Relaxed crystal structures

Mn3O2(PO4)2 (P-1), relaxed in r2SCAN+U:
{"group": "P-1", "cell": {"a": 5.322, "b": 5.057, "c": 7.095, "alpha": 106.76, "beta": 110.04, "gamma": 95.78}, "sites": [["Mn", "1a", 0, 0, 0], ["Mn", "1b", 0, 0, 0.5], ["Mn", "1f", 0.5, 0, 0.5], ["P", "2i", 0.3347, 0.6454, 0.7829], ["O", "2i", 0.1496, 0.954, 0.2948], ["O", "2i", 0.1189, 0.6783, 0.8774], ["O", "2i", 0.2719, 0.7987, 0.6087], ["O", "2i", 0.2953, 0.3274, 0.6566], ["O", "2i", 0.3712, 0.2431, 0.0679]]}

LiMn2O2(PO4) (P-1), relaxed in r2SCAN+U:
{"group": "P-1", "cell": {"a": 5.187, "b": 5.545, "c": 8.152, "alpha": 86.33, "beta": 68.78, "gamma": 73.15}, "sites": [["Li", "2i", 0.392, 0.6572, 0.1281], ["Mn", "1a", 0, 0, 0], ["Mn", "1c", 0, 0.5, 0], ["Mn", "2i", 0.6284, 0.7433, 0.385], ["P", "2i", 0.0651, 0.2169, 0.3254], ["O", "2i", 0.0826, -0.0128, 0.2172], ["O", "2i", 0.1269, 0.4329, 0.1993], ["O", "2i", 0.2905, 0.127, 0.4119], ["O", "2i", 0.7635, 0.3404, 0.4603], ["O", "2i", 0.2647, 0.1984, 0.884], ["O", "2i", 0.7338, 0.3168, 0.0764]]}

Mn3O5 (P-1), relaxed in PBE+U:
{"group": "P-1", "cell": {"a": 5, "b": 7.718, "c": 5.917, "alpha": 106.11, "beta": 110.39, "gamma": 109.2}, "sites": [["Mn", "2i", 0.1941, 0.3927, -0.0114], ["Mn", "2i", 0.3966, 0.8038, -0.0066], ["Mn", "2i", 0.2504, 0.1544, 0.4233], ["O", "2i", 0.4898, 0.0703, 0.215], ["O", "2i", 0.0519, 0.2835, 0.1979], ["O", "2i", 0.836, 0.8543, 0.233], ["O", "2i", 0.6371, 0.463, 0.1969], ["O", "2i", 0.2601, 0.6687, 0.2027]]}
